Relaxed structures from a DFT study of an O vacancy near the interface of amorphous Al2O3 on amorphous InGa3Zn2O8

They can include metastable forms and reference structures, such as a clean host or a free molecule. Learned potentials proposed many of the starting structures, and made any amorphous part.

A periodic cell (Al52Ga30In10O157Zn20), relaxed in r2SCAN:
269
Lattice="11 0 0 0 11 0 0 0 25.3497" pbc="T T T"
Ga 8.36 3.929 0.252
O 7.794 9.392 0.292
O 0.282 9.926 0.335
In 2.477 3.908 0.451
Zn 7.149 0.24 0.604
Zn 3.553 0.776 0.578
O 5.589 7.186 0.768
Ga 5.514 5.232 0.988
Ga 3.393 7.337 1.033
Ga 9.557 9.142 0.983
O 5.762 3.149 1.215
O 3.658 5.463 1.152
O 8.908 5.51 1.156
O 1.483 7.737 1.213
In 10.943 6.211 1.254
O 3.366 10.1 1.509
O 9 2.867 1.618
O 2.975 2.289 1.696
Zn 10.931 2.884 1.747
O 0.37 1.004 1.8
Zn 1.534 9.697 1.932
O 8.982 10.54 2.244
O 6.02 0.256 2.314
O 0.781 4.504 2.351
O 9.848 7.812 2.36
Ga 5.987 2.102 2.657
O 5.958 5.491 2.821
Zn 8.281 6.395 2.803
O 3.879 7.86 2.792
Ga 4.308 10.235 3.043
O 7.221 7.973 3.092
Ga 10.349 0.355 3.218
Zn 8.686 3.67 3.294
Ga 5.563 7.293 3.32
Ga 2.797 1.962 3.481
O 0.488 9.822 3.629
In 7.361 9.953 3.553
O 7.308 2.386 3.876
O 4.614 2.551 3.895
O 0.989 6.781 3.916
O 3.015 0.222 4.004
Zn 4.726 4.613 3.974
Ga 10.718 8.106 3.976
Ga 1.303 4.875 4.09
O 10.012 1.85 4.302
O 8.681 5.224 4.33
Zn 2.764 7.382 4.447
O 5.407 9.678 4.376
O 1.782 2.949 4.592
O 3.084 5.302 4.733
Zn 2.055 9.811 5.018
O 8.677 10.675 5.005
Ga 8.295 1.515 5.213
O 5.142 7.207 5.157
Ga 5.409 2.436 5.611
O 10.027 8.025 5.646
O 5.872 4.221 5.659
O 0.503 4.7 5.81
Zn 10.698 2.905 5.863
Ga 4.345 8.806 5.865
O 6.583 1.095 6.027
In 7.789 4.966 6.248
Zn 4.781 5.899 6.45
O 8.722 2.844 6.5
In 2.419 3.915 6.553
Zn 10.751 6.346 6.607
O 0.939 10.245 6.564
O 3.958 2.373 6.766
In 9.121 9.56 6.756
O 4.444 10.385 6.945
O 7.113 9.184 7.256
Ga 6.221 10.769 7.296
Zn 1.804 0.675 7.438
O 0.969 2.445 7.431
O 1.37 7.036 7.446
O 9.201 5.725 7.488
O 6.329 5.997 7.642
Ga 0.953 8.763 7.735
O 3.658 5.068 7.781
O 4.215 7.995 7.769
O 8.988 0.273 8.094
O 10.208 8.839 8.441
Ga 4.447 1.902 8.488
In 8.058 2.179 8.497
O 6.126 1.122 8.635
Zn 2.884 6.7 8.729
Ga 3.86 9.713 8.683
In 6.203 7.811 8.76
O 3.149 0.691 8.868
Ga 5.476 4.814 8.949
O 2.072 9.383 9.013
O 7.152 3.976 9.055
Ga 0.401 2.672 9.221
Zn 8.83 5.102 9.259
O 9.681 3.207 9.525
O 5.483 9.678 9.618
O 4.535 3.273 9.685
O 1.633 3.926 9.813
Ga 9.62 10.954 9.834
O 0.246 0.899 9.876
O 7.833 7.321 9.949
Ga 9.565 7.899 9.886
O 4.909 6.285 9.96
O 10.134 6.227 10.34
Zn 1.894 10.983 10.302
Zn 6.295 0.214 10.547
O 8.191 1.009 10.555
O 2.202 6.883 10.667
Ga 3.098 3.337 10.831
O 9.811 9.461 10.978
In 0.787 5.375 11.194
O 3.02 9.822 11.336
O 2.479 1.743 11.509
In 9.162 2.604 11.664
Zn 7.832 6.328 11.709
Ga 4.409 6.38 11.744
Ga 2.219 8.31 11.895
O 5.329 1.033 12.031
O 3.535 4.673 12.04
O 0.009 3.53 12.059
O 8.21 4.476 12.118
O 6.07 6.917 12.39
Zn 3.659 0.214 12.504
Ga 1.055 1.551 12.741
O 10.274 1.06 12.809
Ga 9.858 9.104 12.837
O 3.502 7.484 12.99
O 8.505 7.836 12.961
O 0.64 8.333 12.978
O 0.683 5.646 13.297
Ga 6.187 1.877 13.381
O 1.947 0.064 13.483
Ga 6.739 8.244 13.521
O 8.03 2.128 13.607
O 5.989 3.689 13.656
Al 0.157 4.064 13.831
Zn 4.11 4.143 13.766
Al 7.831 4.105 13.809
O 6.581 10.04 13.762
O 1.362 2.778 14.033
Al 0.731 7.074 14.266
O 9.719 10.024 14.43
Ga 9.452 0.947 14.569
O 9.54 4.038 14.584
O 7.505 5.616 14.782
Al 3.76 7.519 14.816
O 4.211 5.716 15.016
O 5.525 1.372 15.097
O 5.781 7.625 15.086
O 3.393 9.321 15.092
Al 2.025 10.488 15.116
O 2.11 6.835 15.283
O 10.357 7.293 15.316
Al 6.488 10.853 15.293
O 3.315 3.442 15.508
Al 5.888 5.801 15.616
Al 8.797 6.502 15.705
Al 1.511 2.516 15.805
O 8.079 0.386 15.899
O 10.563 1.914 15.886
O 0.848 4.304 15.874
Al 2.551 5.15 15.855
Al 9.979 9.004 15.934
O 2.334 0.957 16.041
O 0.71 9.67 16.032
O 8.297 8.22 16.087
Al 4.825 2.708 16.153
Al 9.859 3.585 16.371
O 5.857 4.136 16.47
O 5.773 9.823 16.509
Al 6.622 8.227 16.727
Al 4.105 9.381 16.729
O 9.042 5.204 16.925
O 8.158 2.89 16.955
O 4.111 7.668 17.022
O 6.726 6.385 17.177
Al 7.373 4.441 17.357
Al 8.044 1.225 17.464
O 2.652 5.318 17.605
O 4.397 1.964 17.657
O 2.967 10.213 17.666
O 1.632 2.584 17.762
Al 1.21 9.641 17.76
Al 2.77 1.045 17.906
Al 2.942 6.992 18.15
O 10.268 9.134 18.102
O 10.409 3.496 18.191
O 1.484 7.978 18.239
O 6.619 0.638 18.334
Al 1.271 4.356 18.333
O 9.441 0.831 18.477
Al 0.007 1.821 18.511
O 6.922 8.56 18.457
O 0.981 0.23 18.573
O 0.205 5.757 18.594
Al 7.328 6.856 18.926
Al 9.547 5.084 18.951
Al 10.835 7.464 18.954
O 7.591 4.801 19.083
O 9.075 6.891 19.087
Al 5.224 1.585 19.212
Al 9.531 10.259 19.337
Al 6.459 10.085 19.373
O 3.486 0.967 19.667
O 4.813 9.372 19.673
O 3.543 6.812 19.784
O 6.048 2.937 20.141
O 1.955 4.263 20.069
O 6.051 6.468 20.105
O 0.543 1.918 20.232
O 8.037 10.083 20.227
Al 1.054 0.167 20.462
Al 6.232 4.726 20.532
O 5.8 0.489 20.634
O 2.188 9.767 20.604
O 9.858 4.728 20.682
O 0.264 7.528 20.682
Al 4.984 7.849 20.656
Al 3.861 10.504 20.669
Al 3.012 5.508 20.825
O 10.513 10.332 20.768
Al 1.359 3.053 21.24
O 4.444 4.62 21.406
Al 6.651 1.844 21.491
Al 0.107 5.863 21.539
Al 1.804 8.171 21.547
O 6.315 8.601 21.657
O 1.866 6.257 21.934
O 3.663 8.196 21.907
Al 7.69 9.576 21.893
O 8.329 2.349 22.003
O 7.266 4.888 22.048
O 2.75 2.471 22.238
Al 8.958 4.219 22.159
O 1.064 0.431 22.255
O 0.456 3.972 22.411
O 3.983 10.954 22.49
Al 10.7 10.197 22.594
Al 4.192 3.404 22.674
O 9.172 9.07 22.732
O 9.857 6.061 22.787
O 7.185 0.093 22.873
O 5.691 2.47 22.857
Al 2.534 0.849 23.015
O 0.892 8.857 23.056
Al 8.515 1.359 23.499
Al 6.643 5.766 23.466
O 5.065 6.378 23.476
Al 4.258 7.892 23.512
Al 5.452 10.771 23.495
Al 9.308 7.493 23.574
O 10.025 0.484 23.896
O 9.299 3.789 23.964
Al 0.066 3.98 24.094
O 7.639 7.116 24.072
O 5.428 9.133 24.173
O 4.069 3.437 24.445
O 2.114 0.595 24.666
O 2.924 7.996 24.654
Al 5.773 2.624 24.767
Al 1.104 8.419 24.809
O 5.259 0.82 24.931
O 7.566 1.915 24.9
O 6.664 4.567 24.851
O 0.939 5.19 25.014
O 10.305 7.754 25.02
O 0.542 2.62 25.124
Al 6.622 8.18 25.096
Al 0.419 0.77 25.266

A periodic cell (Al52Ga30In10O157Zn20, charge +1, net moment 1 μB), relaxed in r2SCAN:
269
Lattice="11 0 0 0 11 0 0 0 25.3497" pbc="T T T"
O 7.831 9.351 0.249
Ga 8.405 3.921 0.272
O 0.283 9.946 0.256
In 2.491 3.935 0.425
Zn 7.195 0.216 0.521
Zn 3.595 0.826 0.521
O 5.902 7.114 0.843
Ga 9.592 9.122 0.92
Ga 5.525 5.073 0.958
Ga 3.229 7.338 1.012
O 3.7 5.531 1.081
O 5.792 3.089 1.202
O 8.903 5.516 1.185
In 10.911 6.204 1.203
O 1.425 7.774 1.209
O 3.342 10.14 1.422
O 9.035 2.865 1.645
O 0.401 1.008 1.736
O 3.021 2.325 1.661
Zn 10.967 2.909 1.718
Zn 1.508 9.883 1.855
O 8.998 10.572 2.116
O 6.029 0.199 2.156
O 0.833 4.535 2.314
O 9.856 7.819 2.357
Ga 6.013 2.017 2.646
Ga 5.723 7.255 2.712
O 4.006 7.963 2.667
O 5.937 5.409 2.8
Zn 8.391 6.33 2.946
Ga 4.335 10.164 2.928
Ga 10.3 0.422 3.122
Ga 2.897 2.001 3.446
Zn 8.704 3.516 3.409
O 7.254 7.892 3.399
In 7.447 9.956 3.413
O 0.461 9.887 3.552
O 3.049 0.194 3.914
O 7.333 2.16 3.892
O 4.687 2.461 3.921
O 1.136 6.833 3.919
Ga 10.818 8.127 3.926
Ga 1.351 4.836 4.062
Zn 4.913 4.59 4.178
O 10 1.838 4.282
Zn 2.958 7.174 4.264
O 5.537 9.938 4.29
O 8.647 5.102 4.414
O 1.776 2.869 4.552
O 3.146 5.174 4.686
Zn 1.701 10.536 4.985
O 8.721 10.588 4.957
Ga 8.305 1.393 5.315
O 4.452 7.631 5.325
O 10.07 7.957 5.569
Ga 5.478 2.27 5.661
O 5.949 4.048 5.727
Zn 10.726 2.882 5.849
O 0.544 4.677 5.759
Ga 5.239 9.147 5.911
O 6.666 1.013 6.261
In 7.685 4.959 6.374
In 2.479 3.853 6.51
Zn 10.731 6.279 6.531
O 0.763 10.291 6.534
O 8.837 2.716 6.556
In 8.938 9.338 6.647
O 3.973 2.333 6.755
Zn 4.373 6.473 6.772
O 6.847 9.029 6.966
O 4.559 10.385 7.085
O 0.983 2.45 7.435
O 1.329 7.057 7.388
O 9.158 5.812 7.475
O 6.126 6.136 7.555
Zn 1.564 0.573 7.746
Ga 0.836 8.759 7.659
O 3.546 5.107 7.83
Ga 6.405 10.743 7.78
O 8.476 10.992 8.149
O 4.069 7.955 8.306
O 10.09 8.84 8.38
Ga 4.398 1.903 8.49
In 8.017 2.219 8.489
O 7.117 4.085 8.732
O 6.098 1.298 8.829
Ga 5.361 4.806 8.827
Ga 3.788 9.753 8.751
Zn 2.627 6.664 8.852
O 1.887 9.582 8.879
O 3.164 0.672 8.956
In 6.084 7.729 9.003
Ga 0.334 2.74 9.176
Zn 8.801 5.148 9.242
O 9.618 3.253 9.54
O 5.703 9.826 9.493
O 0.145 0.861 9.625
O 4.454 3.308 9.659
O 1.56 3.954 9.847
Ga 9.511 10.892 9.776
Ga 9.563 7.9 9.884
O 7.835 7.309 9.968
O 5.041 6.128 10.104
Zn 1.802 0.015 10.353
O 10.094 6.223 10.353
O 8.224 1.046 10.57
Zn 6.325 0.335 10.653
O 2.047 6.891 10.691
Ga 3.045 3.347 10.827
O 9.833 9.456 10.965
O 3.046 9.778 11.211
In 0.706 5.357 11.257
O 2.397 1.722 11.463
In 9.173 2.597 11.698
Zn 7.887 6.328 11.748
Ga 4.505 6.285 11.846
Ga 2.239 8.292 11.898
O 5.29 1.065 12.091
O 0.002 3.51 12.123
O 8.205 4.463 12.127
O 3.499 4.642 12.082
O 6.133 6.936 12.432
Zn 3.643 0.178 12.451
O 10.282 1.022 12.814
Ga 1.048 1.548 12.771
Ga 9.897 9.126 12.843
O 3.54 7.471 12.966
O 8.555 7.847 12.976
O 0.676 8.353 13.004
O 0.648 5.655 13.337
O 1.962 0.026 13.441
Ga 6.188 1.887 13.431
O 8.036 2.119 13.624
Ga 6.798 8.259 13.562
O 5.994 3.699 13.68
Zn 4.093 4.084 13.789
Al 7.841 4.104 13.825
O 6.61 10.056 13.77
Al 0.182 4.063 13.904
O 1.404 2.768 14.042
Al 0.737 7.09 14.292
O 9.733 10.021 14.45
Ga 9.461 0.933 14.585
O 9.541 4.024 14.607
O 7.522 5.617 14.795
Al 3.785 7.514 14.804
O 4.228 5.708 14.998
O 5.545 1.374 15.137
O 5.795 7.625 15.093
O 3.42 9.318 15.07
Al 2.045 10.475 15.091
O 2.136 6.84 15.276
Al 6.509 10.855 15.31
O 10.376 7.293 15.359
O 3.33 3.435 15.532
Al 5.899 5.797 15.615
Al 8.812 6.502 15.721
Al 1.539 2.511 15.814
O 0.869 4.307 15.842
Al 2.571 5.155 15.848
O 8.097 0.384 15.915
O 10.579 1.912 15.89
O 2.351 0.942 16.022
Al 9.991 9.004 15.961
O 0.74 9.657 16.012
O 8.298 8.22 16.079
Al 4.842 2.711 16.178
Al 9.848 3.569 16.382
O 5.862 4.141 16.486
O 5.79 9.82 16.515
Al 6.628 8.221 16.731
Al 4.122 9.377 16.711
O 9.054 5.201 16.941
O 8.159 2.893 16.967
O 4.13 7.666 17.012
O 6.739 6.383 17.184
Al 7.377 4.449 17.367
Al 8.053 1.229 17.471
O 2.666 5.317 17.597
O 4.398 1.962 17.669
O 1.65 2.581 17.746
Al 1.239 9.635 17.736
O 2.993 10.206 17.659
Al 2.782 1.033 17.894
Al 2.96 6.991 18.137
O 10.277 9.134 18.064
O 10.429 3.491 18.181
O 1.498 7.975 18.223
O 6.625 0.645 18.33
Al 1.296 4.349 18.333
O 1.002 0.224 18.545
O 9.457 0.831 18.473
Al 0.023 1.816 18.494
O 6.942 8.562 18.456
O 0.23 5.747 18.595
Al 9.565 5.083 18.934
Al 7.351 6.862 18.924
Al 10.855 7.458 18.935
O 7.603 4.809 19.09
O 9.099 6.894 19.074
Al 5.226 1.588 19.214
Al 9.549 10.254 19.313
Al 6.478 10.094 19.355
O 3.484 0.959 19.67
O 4.84 9.374 19.671
O 3.571 6.813 19.767
O 6.042 2.955 20.127
O 1.996 4.252 20.058
O 6.085 6.488 20.122
O 0.576 1.911 20.208
O 8.056 10.079 20.21
Al 1.092 0.159 20.427
Al 6.258 4.738 20.522
O 5.821 0.502 20.63
O 2.212 9.741 20.581
O 9.875 4.719 20.662
O 0.283 7.52 20.662
Al 5.007 7.856 20.652
O 10.545 10.329 20.732
Al 3.872 10.495 20.652
Al 3.042 5.51 20.81
Al 1.399 3.035 21.223
O 4.479 4.663 21.434
Al 6.666 1.868 21.465
Al 0.14 5.842 21.495
Al 1.823 8.154 21.521
O 6.311 8.631 21.689
O 1.886 6.247 21.912
O 3.685 8.154 21.908
Al 7.716 9.579 21.873
O 8.348 2.351 21.976
O 7.29 4.88 22.036
Al 8.983 4.21 22.14
O 1.106 0.426 22.218
O 2.794 2.473 22.229
O 0.483 3.955 22.381
Al 10.73 10.203 22.549
O 4.002 10.92 22.467
Al 4.222 3.42 22.674
O 9.206 9.071 22.694
O 5.722 2.493 22.837
O 9.922 6.038 22.768
O 7.218 0.077 22.869
Al 2.571 0.845 22.984
O 0.907 8.854 23.02
Al 8.537 1.353 23.461
Al 6.679 5.732 23.465
Al 9.361 7.486 23.506
Al 4.269 7.888 23.517
Al 5.478 10.731 23.456
O 5.128 6.407 23.617
O 10.058 0.503 23.839
O 9.317 3.808 23.959
O 7.703 7.086 23.989
Al 0.084 4.018 24.057
O 5.436 9.112 24.204
O 4.116 3.468 24.449
O 2.13 0.632 24.633
O 2.911 8 24.639
Al 5.825 2.596 24.73
O 6.703 4.519 24.837
Al 1.093 8.441 24.769
O 5.275 0.82 24.855
O 7.611 1.901 24.876
O 0.969 5.224 24.981
O 10.32 7.748 24.981
Al 6.697 8.139 25.003
O 0.557 2.659 25.096
Al 0.427 0.808 25.191

A periodic cell (Al52Ga30In10O157Zn20, charge +1, net moment 1 μB), relaxed in r2SCAN:
269
Lattice="11 0 0 0 11 0 0 0 25.3497" pbc="T T T"
Ga 8.381 3.872 0.272
O 7.818 9.373 0.304
O 0.271 9.944 0.302
In 2.499 3.947 0.475
Zn 7.151 0.223 0.555
Zn 3.574 0.823 0.566
Ga 5.553 5.21 0.987
O 5.846 7.174 0.98
Ga 9.58 9.126 0.97
O 3.698 5.537 1.141
Ga 3.256 7.362 1.065
O 5.786 3.11 1.238
O 8.908 5.464 1.183
In 10.911 6.194 1.201
O 1.423 7.763 1.229
O 3.348 10.15 1.477
O 9.036 2.814 1.639
O 2.997 2.321 1.71
Zn 10.969 2.89 1.749
O 0.411 0.995 1.799
Zn 1.515 9.843 1.898
O 6.044 0.19 2.245
O 9.014 10.534 2.214
O 0.824 4.529 2.329
O 9.86 7.781 2.363
Ga 5.997 2.015 2.656
O 3.939 7.983 2.736
O 5.957 5.414 2.844
Zn 8.344 6.332 2.873
Ga 4.302 10.113 3.02
Ga 5.627 7.252 3.075
Ga 10.342 0.372 3.199
Zn 8.694 3.533 3.349
O 7.295 7.88 3.394
Ga 2.821 1.925 3.484
In 7.417 9.93 3.476
O 0.468 9.837 3.596
O 7.288 2.251 3.932
O 4.643 2.449 3.924
Ga 10.805 8.085 3.937
O 3.044 0.167 3.983
Zn 4.786 4.489 3.989
O 1.137 6.812 3.951
Ga 1.353 4.873 4.069
O 9.983 1.831 4.306
O 8.702 5.106 4.358
O 5.505 9.776 4.365
Zn 2.932 7.325 4.469
O 1.76 2.895 4.568
O 3.143 5.194 4.725
Zn 1.975 9.931 4.988
O 8.691 10.615 5.006
O 4.885 7.288 5.067
Ga 8.302 1.437 5.299
Ga 5.461 2.336 5.644
O 10.072 7.954 5.596
O 5.894 4.152 5.682
Zn 10.732 2.905 5.811
O 0.541 4.697 5.774
Ga 5.158 8.884 6.023
O 6.672 1.106 6.255
In 7.8 4.916 6.274
Zn 4.779 5.897 6.372
In 2.448 3.887 6.525
O 8.802 2.788 6.552
Zn 10.777 6.304 6.592
O 0.924 10.25 6.552
O 3.96 2.357 6.749
In 8.989 9.359 6.665
O 6.895 9.012 6.982
O 4.609 10.431 6.96
O 0.971 2.467 7.411
O 1.382 7.048 7.419
Zn 1.729 0.681 7.472
O 9.204 5.749 7.479
O 6.303 6.023 7.565
O 3.668 5.087 7.747
Ga 0.927 8.765 7.705
Ga 6.407 10.769 7.659
O 4.281 8.018 7.8
O 8.499 0.013 8.124
O 10.156 8.863 8.389
Ga 4.397 1.914 8.481
In 8.005 2.223 8.505
Ga 3.871 9.742 8.588
Zn 2.891 6.732 8.695
O 3.136 0.657 8.84
O 6.083 1.263 8.798
In 6.167 7.727 8.847
Ga 5.415 4.802 8.88
O 7.127 4.041 8.993
O 2.084 9.354 8.97
Ga 0.359 2.678 9.185
Zn 8.824 5.139 9.26
O 5.656 9.788 9.443
O 9.646 3.212 9.517
O 0.165 0.815 9.633
O 4.461 3.299 9.665
O 1.591 3.918 9.798
Ga 9.514 10.903 9.774
O 7.862 7.268 9.922
Ga 9.587 7.89 9.869
O 4.919 6.257 9.952
O 10.206 6.239 10.278
Zn 1.845 10.96 10.251
Zn 6.286 0.311 10.617
O 8.203 1.041 10.551
O 2.287 6.874 10.685
Ga 3.045 3.321 10.827
O 9.785 9.45 10.949
In 0.811 5.379 11.199
O 3.026 9.828 11.29
O 2.39 1.703 11.438
In 9.161 2.625 11.671
Zn 7.767 6.336 11.727
Ga 4.321 6.386 11.718
Ga 2.216 8.335 11.898
O 3.483 4.657 12.039
O 5.277 1.077 12.062
O 0.002 3.542 12.062
O 8.194 4.497 12.105
O 6.003 6.983 12.329
Zn 3.624 0.214 12.492
Ga 1.035 1.541 12.748
O 10.258 1.056 12.786
Ga 9.831 9.103 12.823
O 8.459 7.856 12.935
O 0.618 8.336 12.946
O 3.468 7.497 13.007
O 0.692 5.654 13.289
Ga 6.168 1.907 13.406
O 1.93 0.048 13.471
Ga 6.693 8.27 13.503
O 8.017 2.142 13.594
O 5.98 3.719 13.654
O 6.555 10.069 13.748
Al 0.166 4.074 13.845
Al 7.826 4.125 13.803
Zn 4.096 4.158 13.765
O 1.376 2.776 14.015
Al 0.728 7.087 14.252
O 9.707 10.031 14.411
Ga 9.44 0.953 14.558
O 9.532 4.051 14.571
O 7.495 5.637 14.769
Al 3.744 7.53 14.829
O 4.199 5.729 15.014
O 5.518 1.393 15.113
O 5.772 7.639 15.076
O 3.386 9.335 15.09
Al 2.017 10.495 15.115
O 2.092 6.85 15.291
O 10.343 7.306 15.287
Al 6.477 10.869 15.29
O 3.305 3.454 15.51
Al 5.879 5.813 15.611
Al 8.789 6.514 15.697
Al 1.512 2.525 15.795
O 0.836 4.312 15.831
O 8.072 0.396 15.891
O 10.555 1.925 15.86
Al 2.536 5.162 15.851
Al 9.97 9.014 15.917
O 2.33 0.964 16.034
O 0.698 9.679 16.025
O 8.294 8.234 16.081
Al 4.814 2.728 16.164
Al 9.851 3.594 16.361
O 5.851 4.152 16.47
O 5.768 9.835 16.505
Al 6.62 8.241 16.719
Al 4.099 9.393 16.725
O 8.153 2.902 16.949
O 9.039 5.216 16.917
O 4.102 7.677 17.01
O 6.722 6.402 17.171
Al 7.369 4.453 17.355
Al 8.043 1.238 17.457
O 2.64 5.325 17.601
O 4.385 1.98 17.663
O 2.963 10.221 17.667
O 1.625 2.596 17.751
Al 1.2 9.646 17.756
Al 2.761 1.052 17.903
Al 2.939 6.998 18.146
O 10.27 9.144 18.107
O 10.405 3.504 18.182
O 1.481 7.985 18.235
O 6.615 0.66 18.332
Al 1.28 4.359 18.354
O 6.922 8.578 18.449
O 9.438 0.838 18.475
Al 0.003 1.831 18.515
O 0.984 0.239 18.569
O 0.211 5.757 18.614
Al 9.546 5.09 18.947
Al 7.33 6.874 18.917
Al 10.835 7.472 18.954
O 7.585 4.816 19.082
O 9.077 6.899 19.079
Al 5.215 1.609 19.215
Al 9.528 10.267 19.338
Al 6.464 10.108 19.358
O 3.478 0.978 19.672
O 4.831 9.385 19.695
O 3.549 6.822 19.78
O 6.021 2.973 20.148
O 1.986 4.26 20.075
O 6.066 6.498 20.119
O 0.557 1.926 20.228
O 8.031 10.079 20.232
Al 1.071 0.171 20.454
Al 6.242 4.754 20.539
O 5.802 0.518 20.637
O 2.207 9.763 20.613
O 9.852 4.732 20.679
O 0.262 7.54 20.682
Al 4.989 7.864 20.672
Al 3.871 10.524 20.67
Al 3.02 5.525 20.832
O 10.521 10.348 20.762
Al 1.381 3.049 21.243
Al 6.638 1.882 21.489
O 4.458 4.684 21.467
Al 0.107 5.866 21.52
Al 1.808 8.169 21.548
O 6.295 8.613 21.723
O 1.857 6.258 21.93
O 3.672 8.145 21.938
Al 7.689 9.579 21.9
O 8.321 2.361 21.999
O 7.268 4.903 22.062
O 1.084 0.439 22.247
O 2.775 2.479 22.248
Al 8.966 4.229 22.165
O 0.462 3.964 22.402
O 3.996 10.935 22.497
Al 10.709 10.21 22.58
Al 4.199 3.43 22.699
O 9.182 9.076 22.722
O 9.873 6.055 22.782
O 7.193 0.083 22.894
O 5.698 2.501 22.868
Al 2.553 0.851 23.013
O 0.896 8.865 23.051
Al 8.518 1.36 23.483
Al 6.664 5.755 23.499
Al 9.324 7.496 23.549
Al 5.462 10.741 23.502
Al 4.263 7.901 23.552
O 5.106 6.411 23.693
O 10.035 0.502 23.874
O 9.311 3.797 23.971
Al 0.081 3.985 24.083
O 7.672 7.105 24.068
O 5.429 9.123 24.247
O 4.085 3.46 24.475
O 2.121 0.618 24.663
O 2.91 8.016 24.679
Al 5.791 2.624 24.772
Al 1.089 8.443 24.801
O 5.27 0.827 24.911
O 7.589 1.921 24.898
O 6.684 4.539 24.871
O 0.967 5.2 24.996
O 10.308 7.752 25.007
O 0.542 2.636 25.133
Al 6.66 8.148 25.108
Al 0.42 0.792 25.236
